Relaxed structures from a DFT study of the reaction CH3* + H* → CH4(g) (recombinative desorption) at two neighbouring atoms of a step's edge (Si-CH3 and Si-H) on otherwise H-covered Si(001)-2×1 with unrebonded SB steps

They can include metastable forms and reference structures, such as a clean host or a free molecule. Learned potentials proposed many of the starting structures, and made any amorphous part.

A slab (CH102Si204), relaxed in r2SCAN+rVV10 with the first 128 atoms held:
307
Lattice="15.3748 0 0 0 30.7495 0 0 0 25" pbc="T T F"
H 1.922 0.789 6
H 5.766 0.789 6
H 9.609 0.789 6
H 13.453 0.789 6
H 1.922 3.055 6
H 5.766 3.055 6
H 9.609 3.055 6
H 13.453 3.055 6
H 1.922 4.633 6
H 5.766 4.633 6
H 9.609 4.633 6
H 13.453 4.633 6
H 1.922 6.899 6
H 5.766 6.899 6
H 9.609 6.899 6
H 13.453 6.899 6
H 1.922 8.476 6
H 5.766 8.476 6
H 9.609 8.476 6
H 13.453 8.476 6
H 1.922 10.742 6
H 5.766 10.742 6
H 9.609 10.742 6
H 13.453 10.742 6
H 1.922 12.32 6
H 5.766 12.32 6
H 9.609 12.32 6
H 13.453 12.32 6
H 1.922 14.586 6
H 5.766 14.586 6
H 9.609 14.586 6
H 13.453 14.586 6
H 1.922 16.164 6
H 5.766 16.164 6
H 9.609 16.164 6
H 13.453 16.164 6
H 1.922 18.43 6
H 5.766 18.43 6
H 9.609 18.43 6
H 13.453 18.43 6
H 1.922 20.007 6
H 5.766 20.007 6
H 9.609 20.007 6
H 13.453 20.007 6
H 1.922 22.273 6
H 5.766 22.273 6
H 9.609 22.273 6
H 13.453 22.273 6
H 1.922 23.851 6
H 5.766 23.851 6
H 9.609 23.851 6
H 13.453 23.851 6
H 1.922 26.117 6
H 5.766 26.117 6
H 9.609 26.117 6
H 13.453 26.117 6
H 1.922 27.695 6
H 5.766 27.695 6
H 9.609 27.695 6
H 13.453 27.695 6
H 1.922 29.961 6
H 5.766 29.961 6
H 9.609 29.961 6
H 13.453 29.961 6
Si 1.922 1.922 6.968
Si 5.766 1.922 6.968
Si 9.609 1.922 6.968
Si 13.453 1.922 6.968
Si 1.922 5.766 6.968
Si 5.766 5.766 6.968
Si 9.609 5.766 6.968
Si 13.453 5.766 6.968
Si 1.922 9.609 6.968
Si 5.766 9.609 6.968
Si 9.609 9.609 6.968
Si 13.453 9.609 6.968
Si 1.922 13.453 6.968
Si 5.766 13.453 6.968
Si 9.609 13.453 6.968
Si 13.453 13.453 6.968
Si 1.922 17.297 6.968
Si 5.766 17.297 6.968
Si 9.609 17.297 6.968
Si 13.453 17.297 6.968
Si 1.922 21.14 6.968
Si 5.766 21.14 6.968
Si 9.609 21.14 6.968
Si 13.453 21.14 6.968
Si 1.922 24.984 6.968
Si 5.766 24.984 6.968
Si 9.609 24.984 6.968
Si 13.453 24.984 6.968
Si 1.922 28.828 6.968
Si 5.766 28.828 6.968
Si 9.609 28.828 6.968
Si 13.453 28.828 6.968
Si 0 1.922 8.327
Si 3.844 1.922 8.327
Si 7.687 1.922 8.327
Si 11.531 1.922 8.327
Si 0 5.766 8.327
Si 3.844 5.766 8.327
Si 7.687 5.766 8.327
Si 11.531 5.766 8.327
Si 0 9.609 8.327
Si 3.844 9.609 8.327
Si 7.687 9.609 8.327
Si 11.531 9.609 8.327
Si 0 13.453 8.327
Si 3.844 13.453 8.327
Si 7.687 13.453 8.327
Si 11.531 13.453 8.327
Si 0 17.297 8.327
Si 3.844 17.297 8.327
Si 7.687 17.297 8.327
Si 11.531 17.297 8.327
Si 0 21.14 8.327
Si 3.844 21.14 8.327
Si 7.687 21.14 8.327
Si 11.531 21.14 8.327
Si 0 24.984 8.327
Si 3.844 24.984 8.327
Si 7.687 24.984 8.327
Si 11.531 24.984 8.327
Si 0 28.828 8.327
Si 3.844 28.828 8.327
Si 7.687 28.828 8.327
Si 11.531 28.828 8.327
Si 0 0.002 9.624
Si 3.844 0.001 9.624
Si 7.688 0.001 9.624
Si 11.531 0.001 9.624
Si 0.001 7.686 9.625
Si 3.844 7.686 9.624
Si 7.689 7.685 9.624
Si 11.534 7.685 9.623
Si 0.001 3.843 9.745
Si 3.839 3.841 9.741
Si 7.689 3.842 9.743
Si 11.535 3.841 9.741
Si 3.867 11.513 9.722
Si 7.671 11.513 9.719
Si 11.542 11.513 9.721
Si 15.357 11.513 9.716
Si 3.861 15.373 9.685
Si 7.668 15.372 9.688
Si 11.542 15.37 9.693
Si 15.352 15.372 9.687
Si 3.877 19.22 9.681
Si 7.653 19.22 9.681
Si 11.568 19.22 9.679
Si 15.342 19.219 9.681
Si 3.864 23.066 9.686
Si 7.667 23.066 9.686
Si 11.552 23.066 9.685
Si 15.356 23.066 9.686
Si 3.861 26.924 9.714
Si 7.67 26.924 9.714
Si 11.549 26.924 9.713
Si 15.358 26.924 9.714
Si 1.922 0.02 10.932
Si 5.766 0.003 10.932
Si 9.61 0.017 10.932
Si 13.453 0.006 10.932
Si 1.923 7.666 10.933
Si 5.766 7.676 10.931
Si 9.613 7.658 10.929
Si 13.454 7.68 10.933
Si 9.612 19.224 10.947
Si 1.92 15.328 10.994
Si 9.601 15.317 11.011
Si 1.922 19.22 10.953
Si 1.922 23.11 10.994
Si 9.61 23.112 10.991
Si 9.61 26.995 11.05
Si 5.761 3.832 11.14
Si 9.616 3.83 11.142
Si 13.455 3.842 11.15
Si 1.923 11.443 11.054
Si 9.603 11.441 11.068
Si 13.45 11.519 11.143
Si 5.763 15.394 11.095
Si 13.449 15.387 11.101
Si 5.764 19.226 11.122
Si 13.455 19.222 11.123
Si 5.765 23.055 11.099
Si 13.454 23.054 11.098
Si 5.765 26.92 11.139
Si 13.454 26.92 11.139
Si 1.922 26.994 11.052
Si 1.922 3.842 11.152
Si 5.774 11.522 11.157
Si 1.919 13.383 12.336
Si 1.922 17.288 12.267
Si 9.612 17.296 12.261
Si 1.923 21.151 12.267
Si 9.611 21.156 12.265
Si 1.923 25.055 12.334
Si 9.611 25.057 12.331
Si 1.922 1.83 12.416
Si 5.765 1.822 12.41
Si 9.611 1.827 12.415
Si 13.454 1.825 12.411
Si 5.757 5.844 12.395
Si 9.622 5.836 12.399
Si 1.922 5.854 12.415
Si 13.456 5.859 12.41
Si 1.925 9.486 12.401
Si 5.774 9.49 12.417
Si 9.609 9.471 12.403
Si 13.453 9.501 12.41
Si 9.582 13.372 12.37
Si 1.922 28.949 12.399
Si 5.766 28.934 12.408
Si 9.61 28.948 12.4
Si 13.453 28.935 12.407
Si 5.774 13.504 12.502
Si 13.445 13.483 12.5
Si 5.764 17.305 12.517
Si 13.455 17.3 12.518
Si 5.766 21.149 12.521
Si 13.454 21.146 12.52
Si 5.766 24.959 12.495
Si 13.455 24.958 12.494
Si 0 1.21 13.629
Si 3.844 1.209 13.628
Si 7.687 1.21 13.627
Si 11.533 1.209 13.628
Si 7.689 6.417 13.6
Si 0.001 6.475 13.628
Si 3.847 6.468 13.626
Si 11.533 6.467 13.626
Si 7.695 8.811 13.614
Si 0.002 8.887 13.625
Si 3.846 8.88 13.626
Si 11.532 8.879 13.625
Si 0.001 29.548 13.624
Si 3.843 29.547 13.624
Si 7.688 29.548 13.623
Si 11.531 29.547 13.624
Si 7.8 17.349 13.748
Si 0.067 13.483 13.769
Si 3.774 13.487 13.764
Si 7.737 13.52 13.825
Si 11.454 13.49 13.779
Si 0.111 17.301 13.76
Si 3.734 17.302 13.76
Si 11.423 17.313 13.755
Si 0.111 21.142 13.76
Si 3.733 21.143 13.761
Si 7.799 21.165 13.758
Si 11.422 21.15 13.759
Si 0.072 24.959 13.768
Si 3.773 24.96 13.768
Si 7.76 24.974 13.766
Si 11.462 24.965 13.765
H 0.084 12.267 14.643
H 3.762 12.27 14.637
H 0.088 26.177 14.639
H 3.756 26.177 14.639
H 7.777 26.199 14.625
H 11.445 26.185 14.633
H 7.074 11.293 14.749
H 11.457 12.285 14.669
H 3.848 1.738 15.025
H 7.685 1.74 15.023
H 11.534 1.738 15.025
H 15.372 1.738 15.025
H 3.852 5.936 15.022
H 7.686 5.896 15
H 11.532 5.935 15.021
H 15.373 5.946 15.025
H 7.715 9.249 15.038
H 0.009 9.415 15.021
H 3.839 9.407 15.023
H 11.522 9.407 15.022
Si 0.715 15.391 14.995
Si 3.126 15.391 14.994
Si 10.815 15.412 14.994
Si 8.407 15.456 14.976
Si 0.718 19.221 14.978
Si 3.126 19.222 14.979
Si 10.814 19.232 14.977
Si 8.408 19.253 14.977
Si 0.717 23.052 14.996
Si 3.128 23.052 14.996
Si 8.405 23.071 14.995
Si 10.816 23.06 14.994
H 0.008 29.018 15.019
H 3.835 29.017 15.019
H 7.695 29.02 15.019
H 11.524 29.018 15.019
C 7.612 12.161 15.127
H 8.596 11.834 15.471
H 7.059 12.547 15.986
H 0.179 15.41 16.388
H 3.663 15.408 16.387
H 11.35 15.433 16.387
H 7.87 15.456 16.371
H 0.181 19.221 16.372
H 3.662 19.221 16.372
H 7.867 19.239 16.368
H 11.353 19.229 16.369
H 0.18 23.033 16.388
H 3.664 23.034 16.389
H 7.868 23.045 16.387
H 11.353 23.04 16.387

A slab (H98Si204), relaxed in r2SCAN+rVV10 with the first 128 atoms held:
302
Lattice="15.3748 0 0 0 30.7495 0 0 0 25" pbc="T T F"
H 1.922 0.789 6
H 5.766 0.789 6
H 9.609 0.789 6
H 13.453 0.789 6
H 1.922 3.055 6
H 5.766 3.055 6
H 9.609 3.055 6
H 13.453 3.055 6
H 1.922 4.633 6
H 5.766 4.633 6
H 9.609 4.633 6
H 13.453 4.633 6
H 1.922 6.899 6
H 5.766 6.899 6
H 9.609 6.899 6
H 13.453 6.899 6
H 1.922 8.476 6
H 5.766 8.476 6
H 9.609 8.476 6
H 13.453 8.476 6
H 1.922 10.742 6
H 5.766 10.742 6
H 9.609 10.742 6
H 13.453 10.742 6
H 1.922 12.32 6
H 5.766 12.32 6
H 9.609 12.32 6
H 13.453 12.32 6
H 1.922 14.586 6
H 5.766 14.586 6
H 9.609 14.586 6
H 13.453 14.586 6
H 1.922 16.164 6
H 5.766 16.164 6
H 9.609 16.164 6
H 13.453 16.164 6
H 1.922 18.43 6
H 5.766 18.43 6
H 9.609 18.43 6
H 13.453 18.43 6
H 1.922 20.007 6
H 5.766 20.007 6
H 9.609 20.007 6
H 13.453 20.007 6
H 1.922 22.273 6
H 5.766 22.273 6
H 9.609 22.273 6
H 13.453 22.273 6
H 1.922 23.851 6
H 5.766 23.851 6
H 9.609 23.851 6
H 13.453 23.851 6
H 1.922 26.117 6
H 5.766 26.117 6
H 9.609 26.117 6
H 13.453 26.117 6
H 1.922 27.695 6
H 5.766 27.695 6
H 9.609 27.695 6
H 13.453 27.695 6
H 1.922 29.961 6
H 5.766 29.961 6
H 9.609 29.961 6
H 13.453 29.961 6
Si 1.922 1.922 6.968
Si 5.766 1.922 6.968
Si 9.609 1.922 6.968
Si 13.453 1.922 6.968
Si 1.922 5.766 6.968
Si 5.766 5.766 6.968
Si 9.609 5.766 6.968
Si 13.453 5.766 6.968
Si 1.922 9.609 6.968
Si 5.766 9.609 6.968
Si 9.609 9.609 6.968
Si 13.453 9.609 6.968
Si 1.922 13.453 6.968
Si 5.766 13.453 6.968
Si 9.609 13.453 6.968
Si 13.453 13.453 6.968
Si 1.922 17.297 6.968
Si 5.766 17.297 6.968
Si 9.609 17.297 6.968
Si 13.453 17.297 6.968
Si 1.922 21.14 6.968
Si 5.766 21.14 6.968
Si 9.609 21.14 6.968
Si 13.453 21.14 6.968
Si 1.922 24.984 6.968
Si 5.766 24.984 6.968
Si 9.609 24.984 6.968
Si 13.453 24.984 6.968
Si 1.922 28.828 6.968
Si 5.766 28.828 6.968
Si 9.609 28.828 6.968
Si 13.453 28.828 6.968
Si 0 1.922 8.327
Si 3.844 1.922 8.327
Si 7.687 1.922 8.327
Si 11.531 1.922 8.327
Si 0 5.766 8.327
Si 3.844 5.766 8.327
Si 7.687 5.766 8.327
Si 11.531 5.766 8.327
Si 0 9.609 8.327
Si 3.844 9.609 8.327
Si 7.687 9.609 8.327
Si 11.531 9.609 8.327
Si 0 13.453 8.327
Si 3.844 13.453 8.327
Si 7.687 13.453 8.327
Si 11.531 13.453 8.327
Si 0 17.297 8.327
Si 3.844 17.297 8.327
Si 7.687 17.297 8.327
Si 11.531 17.297 8.327
Si 0 21.14 8.327
Si 3.844 21.14 8.327
Si 7.687 21.14 8.327
Si 11.531 21.14 8.327
Si 0 24.984 8.327
Si 3.844 24.984 8.327
Si 7.687 24.984 8.327
Si 11.531 24.984 8.327
Si 0 28.828 8.327
Si 3.844 28.828 8.327
Si 7.687 28.828 8.327
Si 11.531 28.828 8.327
Si 0 0.002 9.624
Si 3.844 0.002 9.624
Si 7.688 0.002 9.625
Si 11.531 0.002 9.624
Si 3.842 7.686 9.624
Si 7.691 7.685 9.625
Si 11.535 7.685 9.624
Si 15.373 7.686 9.625
Si 0.001 3.844 9.745
Si 3.844 3.844 9.747
Si 7.689 3.844 9.746
Si 11.531 3.844 9.746
Si 3.852 11.512 9.708
Si 7.68 11.517 9.709
Si 11.567 11.508 9.709
Si 15.35 11.516 9.719
Si 3.842 15.373 9.679
Si 7.669 15.368 9.688
Si 11.546 15.361 9.711
Si 15.34 15.372 9.684
Si 3.876 19.219 9.682
Si 7.656 19.218 9.684
Si 11.571 19.219 9.68
Si 15.34 19.219 9.681
Si 3.864 23.066 9.687
Si 7.669 23.065 9.687
Si 11.553 23.066 9.686
Si 15.355 23.066 9.686
Si 3.861 26.924 9.714
Si 7.671 26.924 9.714
Si 11.549 26.924 9.714
Si 15.358 26.924 9.714
Si 1.922 0.022 10.932
Si 5.766 0.008 10.932
Si 9.61 0.021 10.932
Si 13.453 0.008 10.933
Si 1.921 7.668 10.932
Si 5.766 7.678 10.929
Si 9.614 7.66 10.93
Si 13.454 7.688 10.937
Si 9.616 19.223 10.95
Si 9.625 11.425 11.032
Si 1.908 15.33 10.995
Si 9.577 15.319 11.047
Si 1.921 19.221 10.953
Si 1.922 23.111 10.994
Si 9.612 23.111 10.994
Si 1.919 11.445 11.052
Si 5.766 11.494 11.112
Si 5.758 15.416 11.075
Si 13.452 15.37 11.117
Si 5.765 19.226 11.122
Si 13.456 19.219 11.126
Si 5.767 23.054 11.1
Si 13.455 23.053 11.1
Si 5.766 26.921 11.139
Si 13.454 26.921 11.14
Si 1.922 26.995 11.052
Si 9.61 26.995 11.051
Si 1.922 3.845 11.154
Si 5.767 3.845 11.153
Si 9.609 3.844 11.156
Si 13.454 3.846 11.152
Si 13.457 11.544 11.16
Si 1.917 13.384 12.335
Si 1.918 17.29 12.267
Si 9.623 17.301 12.281
Si 1.923 21.152 12.267
Si 9.615 21.153 12.269
Si 1.923 25.056 12.334
Si 9.612 25.057 12.333
Si 1.922 1.832 12.416
Si 5.766 1.826 12.412
Si 9.61 1.831 12.416
Si 13.453 1.827 12.411
Si 1.921 5.858 12.417
Si 5.768 5.865 12.414
Si 9.614 5.856 12.419
Si 13.453 5.865 12.411
Si 1.919 9.489 12.399
Si 5.765 9.498 12.405
Si 9.625 9.483 12.392
Si 13.451 9.515 12.409
Si 9.812 13.282 12.408
Si 5.727 13.465 12.441
Si 5.766 28.936 12.407
Si 9.61 28.95 12.399
Si 13.453 28.936 12.407
Si 1.922 28.951 12.399
Si 13.385 13.492 12.545
Si 5.764 17.306 12.526
Si 13.45 17.295 12.517
Si 5.767 21.148 12.524
Si 13.455 21.145 12.52
Si 5.767 24.959 12.496
Si 13.455 24.958 12.494
Si 7.826 13.821 13.386
Si -0.001 1.211 13.628
Si 3.844 1.211 13.628
Si 7.687 1.21 13.629
Si 11.533 1.211 13.628
Si 3.844 6.479 13.628
Si 7.69 6.487 13.627
Si 11.535 6.482 13.631
Si 15.373 6.481 13.629
Si 3.841 8.891 13.622
Si 7.697 8.903 13.613
Si 11.537 8.897 13.632
Si 15.372 8.893 13.624
Si 0.001 29.549 13.624
Si 3.843 29.549 13.624
Si 7.688 29.548 13.624
Si 11.531 29.549 13.624
Si 0.051 13.479 13.754
Si 3.77 13.497 13.777
Si 0.107 17.298 13.76
Si 3.729 17.305 13.76
Si 11.431 17.271 13.776
Si 7.803 17.358 13.756
Si 0.112 21.141 13.76
Si 3.733 21.144 13.761
Si 11.425 21.137 13.763
Si 7.802 21.159 13.759
Si 0.072 24.959 13.768
Si 3.774 24.96 13.768
Si 7.761 24.969 13.766
Si 11.463 24.959 13.767
Si 11.523 13.196 13.993
H 0.095 12.271 14.639
H 3.789 12.27 14.632
H 0.089 26.177 14.639
H 3.757 26.178 14.639
H 7.778 26.192 14.63
H 11.446 26.177 14.639
Si 10.885 15.291 14.935
Si 8.476 15.429 14.935
H 3.847 1.739 15.025
H 7.685 1.738 15.026
H 11.534 1.738 15.025
H 15.372 1.739 15.025
H 11.537 5.942 15.024
H 3.848 5.954 15.026
H 7.684 5.97 15.028
H 15.373 5.952 15.025
H 0.013 9.421 15.02
H 3.84 9.424 15.016
H 7.7 9.443 15.006
H 11.515 9.422 15.027
Si 0.71 15.381 14.987
Si 3.123 15.402 15.001
Si 0.717 19.219 14.978
Si 3.124 19.225 14.979
Si 10.829 19.209 14.98
Si 8.419 19.257 14.996
Si 0.716 23.052 14.995
Si 3.128 23.054 14.996
Si 8.409 23.066 14.996
Si 10.82 23.051 14.994
H 0.008 29.019 15.019
H 3.836 29.019 15.019
H 7.695 29.018 15.019
H 11.524 29.018 15.019
H 7.788 15.262 16.249
H 0.186 15.407 16.384
H 3.667 15.415 16.391
H 11.309 15.433 16.363
H 0.183 19.223 16.372
H 3.664 19.22 16.371
H 11.357 19.229 16.376
H 7.875 19.252 16.386
H 0.181 23.033 16.388
H 3.664 23.033 16.389
H 7.87 23.039 16.388
H 11.354 23.036 16.388

A slab (H98Si204), relaxed in r2SCAN+rVV10 with the first 128 atoms held:
302
Lattice="15.3748 0 0 0 30.7495 0 0 0 25" pbc="T T F"
H 1.922 0.789 6
H 5.766 0.789 6
H 9.609 0.789 6
H 13.453 0.789 6
H 1.922 3.055 6
H 5.766 3.055 6
H 9.609 3.055 6
H 13.453 3.055 6
H 1.922 4.633 6
H 5.766 4.633 6
H 9.609 4.633 6
H 13.453 4.633 6
H 1.922 6.899 6
H 5.766 6.899 6
H 9.609 6.899 6
H 13.453 6.899 6
H 1.922 8.476 6
H 5.766 8.476 6
H 9.609 8.476 6
H 13.453 8.476 6
H 1.922 10.742 6
H 5.766 10.742 6
H 9.609 10.742 6
H 13.453 10.742 6
H 1.922 12.32 6
H 5.766 12.32 6
H 9.609 12.32 6
H 13.453 12.32 6
H 1.922 14.586 6
H 5.766 14.586 6
H 9.609 14.586 6
H 13.453 14.586 6
H 1.922 16.164 6
H 5.766 16.164 6
H 9.609 16.164 6
H 13.453 16.164 6
H 1.922 18.43 6
H 5.766 18.43 6
H 9.609 18.43 6
H 13.453 18.43 6
H 1.922 20.007 6
H 5.766 20.007 6
H 9.609 20.007 6
H 13.453 20.007 6
H 1.922 22.273 6
H 5.766 22.273 6
H 9.609 22.273 6
H 13.453 22.273 6
H 1.922 23.851 6
H 5.766 23.851 6
H 9.609 23.851 6
H 13.453 23.851 6
H 1.922 26.117 6
H 5.766 26.117 6
H 9.609 26.117 6
H 13.453 26.117 6
H 1.922 27.695 6
H 5.766 27.695 6
H 9.609 27.695 6
H 13.453 27.695 6
H 1.922 29.961 6
H 5.766 29.961 6
H 9.609 29.961 6
H 13.453 29.961 6
Si 1.922 1.922 6.968
Si 5.766 1.922 6.968
Si 9.609 1.922 6.968
Si 13.453 1.922 6.968
Si 1.922 5.766 6.968
Si 5.766 5.766 6.968
Si 9.609 5.766 6.968
Si 13.453 5.766 6.968
Si 1.922 9.609 6.968
Si 5.766 9.609 6.968
Si 9.609 9.609 6.968
Si 13.453 9.609 6.968
Si 1.922 13.453 6.968
Si 5.766 13.453 6.968
Si 9.609 13.453 6.968
Si 13.453 13.453 6.968
Si 1.922 17.297 6.968
Si 5.766 17.297 6.968
Si 9.609 17.297 6.968
Si 13.453 17.297 6.968
Si 1.922 21.14 6.968
Si 5.766 21.14 6.968
Si 9.609 21.14 6.968
Si 13.453 21.14 6.968
Si 1.922 24.984 6.968
Si 5.766 24.984 6.968
Si 9.609 24.984 6.968
Si 13.453 24.984 6.968
Si 1.922 28.828 6.968
Si 5.766 28.828 6.968
Si 9.609 28.828 6.968
Si 13.453 28.828 6.968
Si 0 1.922 8.327
Si 3.844 1.922 8.327
Si 7.687 1.922 8.327
Si 11.531 1.922 8.327
Si 0 5.766 8.327
Si 3.844 5.766 8.327
Si 7.687 5.766 8.327
Si 11.531 5.766 8.327
Si 0 9.609 8.327
Si 3.844 9.609 8.327
Si 7.687 9.609 8.327
Si 11.531 9.609 8.327
Si 0 13.453 8.327
Si 3.844 13.453 8.327
Si 7.687 13.453 8.327
Si 11.531 13.453 8.327
Si 0 17.297 8.327
Si 3.844 17.297 8.327
Si 7.687 17.297 8.327
Si 11.531 17.297 8.327
Si 0 21.14 8.327
Si 3.844 21.14 8.327
Si 7.687 21.14 8.327
Si 11.531 21.14 8.327
Si 0 24.984 8.327
Si 3.844 24.984 8.327
Si 7.687 24.984 8.327
Si 11.531 24.984 8.327
Si 0 28.828 8.327
Si 3.844 28.828 8.327
Si 7.687 28.828 8.327
Si 11.531 28.828 8.327
Si 0 0.002 9.624
Si 3.844 0.002 9.624
Si 7.687 0.002 9.624
Si 11.531 0.002 9.625
Si 0.001 7.686 9.624
Si 3.846 7.686 9.625
Si 7.683 7.685 9.624
Si 11.528 7.685 9.625
Si 0 3.844 9.747
Si 3.843 3.844 9.745
Si 7.688 3.844 9.746
Si 11.53 3.844 9.746
Si 3.868 11.516 9.718
Si 7.651 11.508 9.709
Si 11.538 11.517 9.709
Si 15.366 11.512 9.708
Si 0.002 15.373 9.679
Si 3.879 15.373 9.684
Si 7.673 15.361 9.712
Si 11.549 15.368 9.689
Si 3.878 19.219 9.681
Si 7.647 19.219 9.68
Si 11.563 19.218 9.684
Si 15.343 19.219 9.682
Si 3.863 23.066 9.686
Si 7.665 23.066 9.686
Si 11.55 23.065 9.687
Si 15.354 23.066 9.687
Si 3.86 26.924 9.714
Si 7.669 26.924 9.714
Si 11.548 26.924 9.714
Si 15.358 26.924 9.714
Si 1.922 0.022 10.932
Si 5.765 0.008 10.932
Si 9.609 0.021 10.932
Si 13.453 0.008 10.932
Si 1.923 7.668 10.932
Si 5.765 7.688 10.937
Si 9.605 7.659 10.93
Si 13.452 7.678 10.929
Si 9.603 19.223 10.95
Si 9.593 11.423 11.031
Si 1.936 15.33 10.995
Si 1.923 19.221 10.953
Si 1.921 23.111 10.994
Si 9.607 23.111 10.994
Si 1.924 11.445 11.052
Si 13.452 11.494 11.112
Si 9.642 15.319 11.05
Si 5.767 15.371 11.117
Si 13.461 15.416 11.074
Si 5.762 19.219 11.126
Si 13.454 19.226 11.123
Si 5.764 23.053 11.1
Si 13.452 23.055 11.1
Si 5.765 26.921 11.139
Si 13.453 26.921 11.139
Si 1.922 26.995 11.052
Si 9.608 26.996 11.051
Si 1.922 3.845 11.154
Si 5.765 3.846 11.152
Si 9.609 3.843 11.155
Si 13.452 3.845 11.152
Si 5.761 11.543 11.16
Si 1.926 13.385 12.335
Si 1.926 17.29 12.267
Si 9.597 17.302 12.282
Si 1.921 21.152 12.267
Si 9.604 21.153 12.269
Si 1.921 25.056 12.334
Si 9.606 25.057 12.333
Si 1.922 1.832 12.416
Si 5.765 1.827 12.411
Si 9.609 1.83 12.416
Si 13.452 1.826 12.412
Si 1.923 5.858 12.417
Si 5.765 5.865 12.411
Si 9.604 5.855 12.419
Si 13.451 5.865 12.413
Si 1.925 9.489 12.399
Si 5.767 9.515 12.409
Si 9.594 9.481 12.392
Si 13.453 9.498 12.405
Si 9.406 13.278 12.409
Si 13.491 13.466 12.439
Si 5.765 28.936 12.407
Si 9.609 28.95 12.399
Si 13.453 28.936 12.407
Si 1.922 28.951 12.399
Si 5.831 13.492 12.543
Si 5.769 17.295 12.518
Si 13.454 17.306 12.526
Si 5.764 21.145 12.52
Si 13.452 21.148 12.524
Si 5.763 24.958 12.494
Si 13.452 24.959 12.496
Si 11.391 13.821 13.383
Si -0.001 1.211 13.628
Si 3.845 1.211 13.628
Si 7.686 1.211 13.628
Si 11.531 1.21 13.629
Si -0.001 6.479 13.628
Si 3.845 6.481 13.629
Si 7.683 6.482 13.631
Si 11.528 6.487 13.627
Si 0.003 8.891 13.622
Si 3.847 8.893 13.624
Si 7.682 8.896 13.632
Si 11.522 8.902 13.613
Si 0 29.549 13.624
Si 3.843 29.549 13.624
Si 7.687 29.549 13.624
Si 11.53 29.548 13.624
Si 0.073 13.498 13.777
Si 3.792 13.479 13.755
Si 0.114 17.306 13.759
Si 3.736 17.299 13.761
Si 7.788 17.272 13.777
Si 11.417 17.361 13.758
Si 0.111 21.144 13.761
Si 3.732 21.141 13.76
Si 7.793 21.137 13.763
Si 11.416 21.161 13.759
Si 0.07 24.96 13.768
Si 3.772 24.959 13.768
Si 7.755 24.96 13.767
Si 11.457 24.97 13.766
Si 7.692 13.201 13.991
H 0.053 12.271 14.633
H 3.749 12.271 14.639
H 0.087 26.178 14.639
H 3.755 26.177 14.639
H 7.772 26.177 14.638
H 11.441 26.193 14.629
Si 8.335 15.293 14.937
Si 10.744 15.43 14.933
H 3.847 1.739 15.025
H 7.684 1.738 15.025
H 11.534 1.738 15.026
H 15.371 1.739 15.025
H 7.682 5.942 15.024
H 3.845 5.951 15.025
H 11.534 5.969 15.027
H 15.37 5.953 15.026
H 0.004 9.423 15.016
H 3.83 9.42 15.02
H 7.703 9.422 15.027
H 11.519 9.442 15.006
Si 0.72 15.402 15.002
Si 3.133 15.381 14.988
Si 0.72 19.225 14.979
Si 3.127 19.219 14.978
Si 8.39 19.21 14.98
Si 10.799 19.259 14.997
Si 0.716 23.054 14.997
Si 3.127 23.052 14.995
Si 8.399 23.052 14.994
Si 10.81 23.067 14.996
H 0.008 29.019 15.019
H 3.836 29.019 15.019
H 7.695 29.018 15.019
H 11.523 29.018 15.019
H 11.431 15.257 16.246
H 0.176 15.416 16.391
H 3.658 15.407 16.384
H 7.911 15.433 16.364
H 0.179 19.22 16.371
H 3.661 19.223 16.372
H 7.861 19.231 16.376
H 11.343 19.255 16.387
H 0.179 23.033 16.389
H 3.663 23.033 16.388
H 7.864 23.036 16.388
H 11.348 23.039 16.388
